Relaxed surfaces of PtZnO2 (P-4m2)

Miller indices refer to the conventional cell with roughly a = 3.2 Å, c = 9.8 Å. A slab's termination, or an adsorbate's site, needn't be the most stable one. Unless it was free, the lattice is the bulk crystal's, which may come from another functional.

A (101) slab (16 O, 8 Pt and 8 Zn atoms), relaxed in r2SCAN with the first 11 atoms held:
32
Lattice="3.1904 0 0 0 10.2317 0 0 0 25.9001" pbc="T T F"
Pt 1.595 9.463 10.902
O 0 0.466 11.308
Pt 0 6.524 11.617
Zn 1.595 3.727 12.378
O 0 4.792 12.727
Zn 0 1.033 13.173
O 1.595 2.131 13.533
O 0 7.247 13.533
Pt 1.595 8.468 13.934
O 0 9.703 14.339
Pt 0 5.529 14.648
Zn 0 3.121 7.328
O 1.595 4.037 7.458
O 0 9.181 7.498
Pt 1.595 0.14 7.861
O 0 1.392 8.226
Pt 0 7.574 8.572
Zn 1.595 4.773 9.255
O 0 5.8 9.709
Zn 0 2.04 10.106
O 1.595 3.135 10.485
O 0 8.242 10.565
Zn 1.595 2.675 15.396
O 0 3.783 15.698
Zn 0 10.175 16.337
O 0 6.258 16.541
O 1.595 1.127 16.602
Pt 1.595 7.469 16.972
O 0 8.628 17.444
Pt 0 4.562 17.66
Zn 1.595 2.175 18.252
O 0 2.921 18.85

A (101) slab (16 O, 8 Pt and 8 Zn atoms), relaxed in r2SCAN with the first 10 atoms held:
32
Lattice="3.1904 0 0 0 10.2317 0 0 0 26.3453" pbc="T T F"
Pt 0 7.519 11.256
Zn 1.595 4.722 12.018
O 0 5.787 12.367
Zn 0 2.028 12.812
O 1.595 3.126 13.173
O 0 8.242 13.173
Pt 1.595 9.463 13.573
O 0 0.466 13.978
Pt 0 6.524 14.288
Zn 1.595 3.727 15.049
O 0 0.162 7.167
Pt 1.595 1.366 7.452
O 0 2.592 7.733
Pt 0 8.797 8.204
O 0 6.926 9.239
Zn 1.595 5.929 9.373
Zn 0 3.071 9.567
O 1.595 4.184 10.104
O 0 9.287 10.291
Pt 1.595 0.301 10.608
O 0 1.572 10.895
O 0 4.812 15.339
Zn 0 1.067 15.886
O 1.595 2.157 16.216
O 0 7.245 16.192
Pt 1.595 8.456 16.609
O 0 9.667 17.045
Pt 0 5.481 17.289
Zn 1.595 2.849 18.24
O 0 3.895 18.407
Zn 0 0.355 18.783
O 1.595 1.15 19.202

A (100) slab (32 O, 16 Pt and 16 Zn atoms), relaxed in r2SCAN with the first 32 atoms held:
64
Lattice="6.3808 0 0 0 9.7216 0 0 0 25.3863" pbc="T T F"
O 0 0 10.3
O 3.19 0 10.3
Pt 1.595 1.285 10.3
Pt 4.786 1.285 10.3
O 0 2.584 10.3
O 3.19 2.584 10.3
Zn 1.595 6.017 10.3
Zn 4.786 6.017 10.3
O 0 7.138 10.3
O 3.19 7.138 10.3
Zn 0 3.705 11.896
Zn 3.19 3.705 11.896
O 1.595 4.861 11.896
O 4.786 4.861 11.896
Pt 0 8.437 11.896
Pt 3.19 8.437 11.896
O 0 0 13.491
O 3.19 0 13.491
Pt 1.595 1.285 13.491
Pt 4.786 1.285 13.491
O 0 2.584 13.491
O 3.19 2.584 13.491
Zn 1.595 6.017 13.491
Zn 4.786 6.017 13.491
O 0 7.138 13.491
O 3.19 7.138 13.491
Zn 0 3.705 15.086
Zn 3.19 3.705 15.086
O 1.595 4.861 15.086
O 4.786 4.861 15.086
Pt 0 8.437 15.086
Pt 3.19 8.437 15.086
O 0 2.575 7.026
O 3.191 2.575 7.026
O 0.001 7.154 7.124
O 3.191 7.153 7.124
Pt 1.596 1.351 7.218
Pt 4.786 1.353 7.235
O 0.001 0.15 7.314
O 3.19 0.15 7.316
Zn 1.596 6.286 7.425
Zn 4.786 6.287 7.426
Zn 0.001 3.675 8.586
Zn 3.19 3.675 8.586
O 1.595 4.837 8.728
O 4.786 4.837 8.728
Pt 0.002 8.462 8.678
Pt 3.189 8.462 8.679
O 3.186 0.09 16.506
O 6.309 0.103 16.534
Pt 1.576 1.32 16.594
Pt 4.736 1.341 16.598
O 3.276 7.06 16.588
O 3.141 2.608 16.744
O 6.364 2.606 16.731
Zn 4.899 5.982 16.745
O 0.068 7.156 16.697
Zn 1.61 5.925 16.8
Pt 0.977 8.641 17.849
Zn 6.337 3.844 18.205
Zn 3.194 3.935 18.19
O 1.554 4.726 18.345
O 4.787 4.84 18.321
Pt 3.051 7.506 18.52

A (113) slab (48 O, 24 Pt and 24 Zn atoms), relaxed in r2SCAN:
96
Lattice="4.5119 0 0 0 23.6908 0 0 0 25.3288" pbc="T T F"
O 0.315 23.317 7.277
O 0.132 8.664 7.606
O 2.311 20.325 7.574
Pt 3.706 21.874 7.612
Zn 0.823 7.006 8.022
Pt 1.556 10.216 8.006
O 2.32 16.992 8.033
Zn 3.041 18.686 8.003
O 0.141 5.291 8.062
Zn 0.996 3.684 8.446
O 2.126 13.745 8.416
Zn 3.108 15.328 8.399
O 0.188 2.033 8.596
Pt 1.211 0.328 8.792
Pt 3.12 12.056 8.804
O 2.263 22.319 9.104
O 4.394 10.591 9.226
Pt 1.157 20.639 9.195
Pt 3.452 8.849 9.252
O 0.001 18.924 9.318
O 2.301 7.129 9.354
Zn 3.392 5.51 9.527
Zn 1.051 17.266 9.474
O 4.47 15.696 9.762
O 2.34 3.921 9.857
Zn 3.476 2.291 10.04
Zn 1.124 14.088 10.02
O 2.305 0.82 10.516
O 0.039 12.687 10.7
Pt 3.374 22.78 10.722
Pt 1.04 10.969 10.841
O 2.23 9.235 10.929
O 4.496 21.061 10.872
Pt 1.13 7.544 11.019
Pt 3.367 19.372 10.979
O 2.206 17.68 11.089
O 4.508 5.835 11.162
Zn 3.337 16.077 11.336
Zn 1.151 4.249 11.405
O 2.201 14.543 11.641
O 0.02 2.69 11.708
Zn 1.149 1.129 12.049
Zn 3.308 13.004 12.109
O 2.233 11.373 12.449
O 0.018 23.228 12.351
Pt 1.116 21.515 12.518
Pt 3.353 9.679 12.574
O 2.247 19.818 12.648
O 4.503 7.985 12.681
Pt 3.372 6.288 12.811
Pt 1.097 18.123 12.754
O 4.489 16.429 12.879
O 2.274 4.574 12.978
Zn 1.052 14.798 13.22
Zn 3.405 2.983 13.28
O 2.276 1.422 13.621
O 4.457 13.26 13.688
Zn 3.407 23.554 13.923
Zn 1.081 11.726 13.993
O 4.461 10.123 14.24
O 2.252 21.967 14.167
Pt 3.386 20.259 14.31
Pt 1.111 8.43 14.35
O 4.486 18.568 14.399
O 2.24 6.742 14.457
Pt 3.296 16.833 14.488
Pt 1.118 5.022 14.607
O 2.295 15.116 14.629
O 0.049 3.292 14.812
Zn 1.22 1.821 15.289
Zn 3.38 13.715 15.309
O 0.084 0.191 15.472
O 2.214 12.107 15.567
Zn 1.136 22.293 15.802
Zn 3.307 10.536 15.855
O 2.257 8.878 16.01
O 0.045 20.674 15.975
Pt 3.413 7.163 16.134
O 2.138 17.212 16.103
Pt 1.196 18.954 16.077
O 0.007 5.484 16.225
Pt 3.467 3.783 16.537
Pt 0.864 15.746 16.525
O 2.444 2.079 16.733
Zn 3.252 0.428 16.883
Zn 0.853 12.474 16.93
O 4.382 14.058 16.913
Zn 0.785 9.117 17.326
O 0.064 10.81 17.296
Pt 3.812 17.586 17.322
Zn 3.079 20.797 17.307
O 2.397 22.512 17.267
Pt 1.45 5.928 17.717
O 2.388 19.138 17.723
O 0.055 7.477 17.755
O 2.571 4.486 18.052

A (203) slab (32 O, 16 Pt and 16 Zn atoms), relaxed in r2SCAN with the first 25 atoms held:
64
Lattice="3.1904 0 0 0 21.6713 0 0 0 25.9594" pbc="T T F"
Pt 0 18.405 10.836
O 0 0.909 11.114
Zn 1.595 15.53 11.199
O 0 8.722 11.404
Zn 0 12.75 11.608
O 0 16.535 11.693
Pt 1.595 9.875 11.971
O 1.595 13.788 12.119
Pt 0 6.865 12.267
O 0 11.041 12.545
Zn 1.595 3.989 12.63
O 0 18.853 12.835
Zn 0 1.21 13.04
O 0 4.995 13.125
Pt 1.595 20.006 13.402
O 1.595 2.248 13.55
Pt 0 16.996 13.699
O 0 21.172 13.976
Zn 1.595 14.121 14.061
O 0 7.313 14.266
Zn 0 11.341 14.471
O 0 15.126 14.556
Pt 1.595 8.466 14.833
O 1.595 12.379 14.982
Pt 0 5.456 15.13
O 0 0.079 7.018
Zn 0 4.154 7.529
Pt 1.595 1.171 7.597
O 1.595 5.043 7.788
Pt 0 20.024 7.862
O 0 2.325 8.196
O 0 10.085 8.535
O 0 18.094 8.728
Zn 1.595 17.124 8.781
Zn 0 14.151 8.884
Pt 1.595 11.212 9.079
O 1.595 15.224 9.133
Pt 0 8.325 9.368
O 0 12.416 9.643
Zn 1.595 5.46 9.685
Zn 0 2.637 10.149
O 0 20.256 10.107
O 0 6.424 10.264
Pt 1.595 21.4 10.615
O 1.595 3.674 10.674
O 0 9.6 15.392
Zn 1.595 2.53 15.469
O 0 17.446 15.669
O 0 3.579 15.932
Zn 0 21.371 16.027
Pt 1.595 18.599 16.24
O 1.595 0.831 16.451
Pt 0 15.532 16.521
O 0 19.676 16.875
O 0 5.922 17.091
Zn 1.595 12.73 17.089
O 0 13.819 17.379
Pt 1.595 7.096 17.611
Zn 0 10.001 17.563
O 1.595 10.968 17.701
Pt 0 4.094 17.974
Zn 1.595 1.639 18.232
O 0 8.165 18.184
O 0 2.303 18.918

A (102) slab (16 O, 8 Pt and 8 Zn atoms), relaxed in r2SCAN with the first 16 atoms held:
32
Lattice="3.1904 0 0 0 11.6286 0 0 0 23.6395" pbc="T T F"
O 0 9.878 9.777
Zn 1.595 5.03 10.412
Pt 0 7.929 10.406
Zn 0 2.222 10.476
Pt 1.595 10.952 10.482
O 0 5.967 11.026
O 1.595 3.188 11.111
O 0 0.41 11.195
O 0 8.127 12.444
Zn 0 0.471 13.144
Zn 1.595 3.28 13.079
Pt 0 6.178 13.073
Pt 1.595 9.201 13.149
O 0 4.216 13.694
O 1.595 1.438 13.778
O 0 10.288 13.862
O 0 0.125 6.953
Pt 0 9.923 7.588
Pt 1.595 1.123 7.697
Zn 0 3.986 7.939
O 0 7.906 8.217
O 1.595 5.011 8.331
Zn 1.595 6.945 8.255
O 0 2.18 8.496
O 0 6.381 15.075
Pt 0 4.377 15.692
Pt 1.595 7.499 15.708
Zn 1.595 1.528 15.911
Zn 0 10.399 16.064
O 0 2.574 16.332
O 1.595 11.338 16.321
O 0 8.491 16.396

A (201) slab (28 O, 14 Pt and 14 Zn atoms), relaxed in r2SCAN with the first 22 atoms held:
56
Lattice="3.1904 0 0 0 19.7032 0 0 0 25.031" pbc="T T F"
Pt 1.595 0.751 10.466
O 0 2.033 10.677
Zn 0 12.991 10.858
O 1.595 14.132 11.045
Zn 1.595 5.421 11.233
O 0 6.527 11.414
Pt 0 17.661 11.624
O 0 9.077 11.832
Pt 1.595 10.344 12.04
O 0 11.627 12.251
Zn 0 2.881 12.432
O 1.595 4.022 12.619
Zn 1.595 15.014 12.807
O 0 16.12 12.988
Pt 0 7.551 13.199
O 0 18.67 13.407
Pt 1.595 0.235 13.615
O 0 1.517 13.825
Zn 0 12.474 14.006
O 1.595 13.615 14.194
Zn 1.595 4.904 14.381
O 0 6.01 14.562
O 0 19.627 7.194
Pt 1.595 1.149 7.405
O 0 2.389 7.53
Zn 0 13.691 7.897
O 1.595 14.618 7.879
O 0 7.048 8.264
Zn 1.595 6.155 8.449
Pt 0 18.188 8.465
O 0 9.645 8.805
Pt 1.595 10.851 9.013
Zn 0 3.386 9.142
O 0 12.15 9.075
O 1.595 4.5 9.482
Zn 1.595 15.538 9.585
O 0 16.627 9.882
Pt 0 8.092 10.017
O 0 19.188 10.315
Pt 0 17.109 14.753
O 0 8.578 14.964
Pt 1.595 9.83 15.189
O 0 11.081 15.45
Zn 0 2.413 15.675
O 1.595 3.576 15.828
O 0 15.586 15.999
Zn 1.595 14.561 16.053
Pt 0 7.118 16.391
O 0 18.269 16.379
Pt 1.595 19.522 16.611
O 0 1.014 16.966
Zn 0 12.248 17.036
Zn 1.595 4.873 17.296
O 1.595 13.082 17.343
O 0 5.681 17.814
Pt 0 17.517 18.177

A (100) slab (32 O, 16 Pt and 16 Zn atoms), relaxed in r2SCAN:
64
Lattice="3.1904 0 0 0 19.4432 0 0 0 26.9815" pbc="T T F"
O 0 2.515 7.039
Pt 1.595 1.27 7.133
O 0 7.274 7.073
O 0 0.035 7.194
Zn 1.595 6.401 7.474
Zn 0 3.714 8.507
O 1.595 14.524 8.635
O 1.595 4.886 8.696
Pt 0 8.402 8.74
Pt 0 18.281 8.687
Zn 0 13.618 8.774
O 0 12.2 10.124
Zn 1.595 15.795 10.103
O 0 2.646 10.244
Pt 1.595 1.354 10.341
Pt 1.595 10.913 10.264
O 0 16.899 10.298
O 0 0.075 10.429
Zn 1.595 5.874 10.405
O 0 9.637 10.372
O 0 7.007 10.453
Zn 0 13.385 11.741
O 1.595 14.538 11.735
Zn 0 3.613 11.948
Pt 0 18.148 11.9
O 1.595 4.762 12.019
Pt 0 8.351 11.957
Pt 1.595 10.984 13.425
O 0 12.278 13.369
Zn 1.595 15.63 13.363
O 0 16.782 13.426
O 0 9.7 13.481
O 0 19.422 13.501
Pt 1.595 1.262 13.556
O 0 2.557 13.613
Zn 1.595 5.908 13.618
O 0 7.06 13.556
Zn 0 13.334 15.033
O 1.595 14.483 14.962
Pt 0 18.072 15.024
Pt 0 8.427 15.082
Zn 0 3.663 15.241
O 1.595 4.816 15.246
O 0 16.728 16.529
O 0 9.797 16.552
Pt 1.595 11.075 16.641
Zn 1.595 15.596 16.577
O 0 19.359 16.61
Pt 1.595 1.191 16.717
O 0 7.177 16.684
O 0 12.368 16.738
O 0 2.478 16.857
Zn 1.595 6.074 16.879
Zn 0 3.896 18.208
Pt 0 18.123 18.241
O 1.595 4.802 18.346
Pt 0 8.56 18.294
O 1.595 14.608 18.286
Zn 0 13.436 18.474
Zn 1.595 16.123 19.507
O 0 9.757 19.788
Pt 1.595 10.991 19.849
O 0 12.236 19.942
O 0 16.996 19.908

A (201) slab (84 O, 42 Pt and 42 Zn atoms), relaxed in r2SCAN with the first 66 atoms held:
168
Lattice="9.5711 0 0 3.1904 19.7032 0 0 0 25.031" pbc="T T F"
Pt 4.786 18.952 10.466
Pt 7.976 18.952 10.466
Pt 11.166 18.952 10.466
O 3.19 17.67 10.677
O 6.381 17.67 10.677
O 9.571 17.67 10.677
Zn 3.19 6.713 10.858
Zn 6.381 6.713 10.858
Zn 9.571 6.713 10.858
O 1.595 5.572 11.045
O 4.786 5.572 11.045
O 7.976 5.572 11.045
Zn 4.786 14.282 11.233
Zn 7.976 14.282 11.233
Zn 11.166 14.282 11.233
O 3.19 13.176 11.414
O 6.381 13.176 11.414
O 9.571 13.176 11.414
Pt 3.19 2.043 11.624
Pt 6.381 2.043 11.624
Pt 9.571 2.043 11.624
O 3.19 10.627 11.832
O 6.381 10.627 11.832
O 9.571 10.627 11.832
Pt 1.595 9.359 12.04
Pt 4.786 9.359 12.04
Pt 7.976 9.359 12.04
O 3.19 8.077 12.251
O 6.381 8.077 12.251
O 9.571 8.077 12.251
Zn 3.19 16.822 12.432
Zn 6.381 16.822 12.432
Zn 9.571 16.822 12.432
O 4.786 15.681 12.619
O 7.976 15.681 12.619
O 11.166 15.681 12.619
Zn 1.595 4.689 12.807
Zn 4.786 4.689 12.807
Zn 7.976 4.689 12.807
O 3.19 3.583 12.988
O 6.381 3.583 12.988
O 9.571 3.583 12.988
Pt 3.19 12.153 13.199
Pt 6.381 12.153 13.199
Pt 9.571 12.153 13.199
O 3.19 1.033 13.407
O 6.381 1.033 13.407
O 9.571 1.033 13.407
Pt 4.786 19.469 13.615
Pt 7.976 19.469 13.615
Pt 11.166 19.469 13.615
O 3.19 18.186 13.825
O 6.381 18.186 13.825
O 9.571 18.186 13.825
Zn 3.19 7.229 14.006
Zn 6.381 7.229 14.006
Zn 9.571 7.229 14.006
O 1.595 6.088 14.194
O 4.786 6.088 14.194
O 7.976 6.088 14.194
Zn 4.786 14.799 14.381
Zn 7.976 14.799 14.381
Zn 11.166 14.799 14.381
O 3.19 13.693 14.562
O 6.381 13.693 14.562
O 9.571 13.693 14.562
O 3.191 0.074 7.184
O 6.381 0.074 7.184
O 9.571 0.074 7.184
Pt 4.786 18.551 7.387
Pt 7.976 18.551 7.386
Pt 11.167 18.551 7.387
O 3.191 17.311 7.52
O 6.381 17.311 7.52
O 9.571 17.311 7.52
O 1.595 5.088 7.88
O 4.786 5.087 7.881
O 7.976 5.087 7.881
Zn 3.191 6.015 7.896
Zn 6.381 6.014 7.896
Zn 9.571 6.015 7.896
O 3.19 12.657 8.265
O 6.381 12.657 8.265
O 9.571 12.657 8.265
Zn 4.786 13.552 8.449
Zn 7.976 13.552 8.449
Zn 11.166 13.552 8.449
Pt 3.19 1.506 8.461
Pt 6.381 1.507 8.461
Pt 9.572 1.507 8.462
O 3.19 10.058 8.801
O 6.381 10.058 8.801
O 9.571 10.058 8.801
Pt 1.595 8.852 9.008
Pt 4.786 8.852 9.008
Pt 7.976 8.852 9.008
O 3.19 7.552 9.076
O 6.381 7.552 9.077
O 9.571 7.552 9.076
Zn 3.19 16.324 9.14
Zn 6.381 16.324 9.14
Zn 9.571 16.323 9.14
O 4.786 15.206 9.481
O 7.976 15.206 9.482
O 11.166 15.206 9.482
Zn 1.595 4.157 9.577
Zn 4.785 4.156 9.578
Zn 7.976 4.156 9.578
O 3.19 3.072 9.882
O 6.381 3.072 9.883
O 9.572 3.072 9.882
Pt 3.19 11.61 10.015
Pt 6.381 11.61 10.015
Pt 9.571 11.61 10.015
O 3.19 0.515 10.319
O 6.381 0.515 10.318
O 9.571 0.515 10.319
Pt 3.171 2.545 14.747
Pt 6.38 2.524 14.742
Pt 9.591 2.545 14.747
O 3.192 11.134 14.974
O 6.38 11.131 14.974
O 9.57 11.134 14.974
Pt 4.786 9.88 15.19
Pt 7.975 9.88 15.19
Pt 11.166 9.884 15.189
O 3.188 8.623 15.434
O 6.381 8.619 15.438
O 9.574 8.623 15.434
Zn 9.571 17.323 15.693
Zn 3.195 17.356 15.715
Zn 6.376 17.356 15.715
O 4.785 16.157 15.814
O 7.968 16.153 15.817
O 11.174 16.153 15.817
O 6.379 4.08 16.016
Zn 4.748 5.233 16.024
Zn 8.013 5.231 16.025
O 3.177 4.055 16.143
O 9.587 4.056 16.141
Zn 1.597 5.193 16.062
O 6.381 1.33 16.284
O 3.179 1.418 16.411
O 9.581 1.419 16.413
Pt 3.195 12.606 16.398
Pt 6.378 12.604 16.399
Pt 9.569 12.606 16.398
Pt 4.785 0.17 16.657
Pt 7.976 0.169 16.656
Pt 1.595 0.208 16.765
O 9.571 18.691 17.029
Zn 3.178 7.538 17.055
Zn 6.381 7.517 17.059
Zn 9.584 7.537 17.054
O 3.206 18.699 17.078
O 6.366 18.698 17.078
O 1.596 6.649 17.34
O 4.776 6.671 17.319
O 7.987 6.67 17.318
Zn 4.786 14.875 17.285
Zn 7.973 14.866 17.287
Zn 11.169 14.865 17.287
Pt 4.01 2.851 17.691
Pt 8.749 2.861 17.687
O 3.194 14.05 17.806
O 6.377 14.049 17.805
O 9.571 14.053 17.803
Pt 6.379 3.447 17.935

A (103) slab (60 O, 30 Pt and 30 Zn atoms), relaxed in r2SCAN with the first 45 atoms held:
120
Lattice="9.5711 0 0 0 13.6424 0 0 0 25.5873" pbc="T T F"
O 1.595 2.345 10.756
O 4.786 2.345 10.756
O 7.976 2.345 10.756
O 0 9.166 10.756
O 3.19 9.166 10.756
O 6.381 9.166 10.756
Pt 0 7.131 10.991
Pt 3.19 7.131 10.991
Pt 6.381 7.131 10.991
O 0 5.086 11.216
O 3.19 5.086 11.216
O 6.381 5.086 11.216
Pt 1.595 10.081 11.657
Pt 4.786 10.081 11.657
Pt 7.976 10.081 11.657
Zn 0 12.925 12.218
Zn 3.19 12.925 12.218
Zn 6.381 12.925 12.218
O 0 11.007 12.569
O 3.19 11.007 12.569
O 6.381 11.007 12.569
Zn 1.595 2.049 12.704
Zn 4.786 2.049 12.704
Zn 7.976 2.049 12.704
O 1.595 0.106 13.029
O 4.786 0.106 13.029
O 7.976 0.106 13.029
O 0 6.928 13.029
O 3.19 6.928 13.029
O 6.381 6.928 13.029
Pt 0 4.893 13.265
Pt 3.19 4.893 13.265
Pt 6.381 4.893 13.265
O 0 2.848 13.49
O 3.19 2.848 13.49
O 6.381 2.848 13.49
Pt 1.595 7.843 13.93
Pt 4.786 7.843 13.93
Pt 7.976 7.843 13.93
Zn 0 10.687 14.491
Zn 3.19 10.687 14.491
Zn 6.381 10.687 14.491
O 0 8.769 14.842
O 3.19 8.769 14.842
O 6.381 8.769 14.842
O 3.19 2.18 6.667
Pt 1.943 0.962 7.744
Pt 4.437 0.962 7.744
Zn 3.19 3.622 7.845
O 6.441 1.813 7.909
O 9.511 1.813 7.909
Zn 6.402 3.629 7.985
Zn 9.55 3.629 7.985
O 3.19 11.547 8.315
O 0.016 11.506 8.361
O 6.365 11.506 8.361
O 1.615 4.613 8.476
O 4.765 4.613 8.476
O 7.976 4.686 8.469
Pt 0.112 9.597 8.641
Pt 3.19 9.625 8.59
Pt 6.269 9.597 8.641
Zn 1.624 6.5 8.713
Zn 4.757 6.5 8.713
Zn 7.976 6.587 8.737
O 3.19 7.516 8.844
O 0.042 7.489 8.863
O 6.339 7.489 8.863
Pt 7.976 12.307 9.306
Pt 1.593 12.388 9.255
Pt 4.788 12.388 9.255
Zn 6.395 1.481 9.803
Zn 9.557 1.481 9.803
Zn 3.19 1.491 9.869
O 3.19 13.178 10.302
O 6.393 13.211 10.267
O 9.559 13.211 10.267
Zn 1.599 4.224 10.529
Zn 4.782 4.224 10.529
Zn 7.976 4.23 10.523
Zn 1.603 13.35 14.945
Zn 4.778 13.35 14.945
Zn 7.976 13.492 15.011
O 7.976 11.591 15.246
O 0.042 4.737 15.286
O 3.19 4.736 15.295
O 6.339 4.737 15.286
O 1.602 11.494 15.286
O 4.778 11.494 15.286
Pt 0.191 2.718 15.538
Pt 3.19 2.694 15.548
Pt 6.19 2.718 15.538
O 0.087 0.707 15.652
O 3.19 0.676 15.654
O 6.293 0.707 15.652
Pt 1.601 5.729 16.144
Pt 4.78 5.729 16.144
Pt 7.976 5.673 16.151
O 3.19 6.543 17.033
O 6.396 6.559 16.997
O 9.556 6.559 16.997
Zn 3.19 8.472 17.035
Zn 6.411 8.5 17.018
Zn 9.54 8.5 17.018
O 7.976 9.461 17.415
Zn 1.624 11.181 17.412
Zn 4.757 11.181 17.412
Zn 7.976 11.336 17.36
O 3.19 2.388 17.465
O 0.329 2.541 17.526
O 6.051 2.541 17.526
O 1.587 9.331 17.475
O 4.794 9.331 17.475
Pt 3.19 0.451 17.663
Pt 7.976 2.238 17.738
Pt 0.294 0.485 17.761
Pt 6.087 0.485 17.761
O 0.068 12.234 17.946
O 6.312 12.234 17.946
O 3.19 12.182 18.007
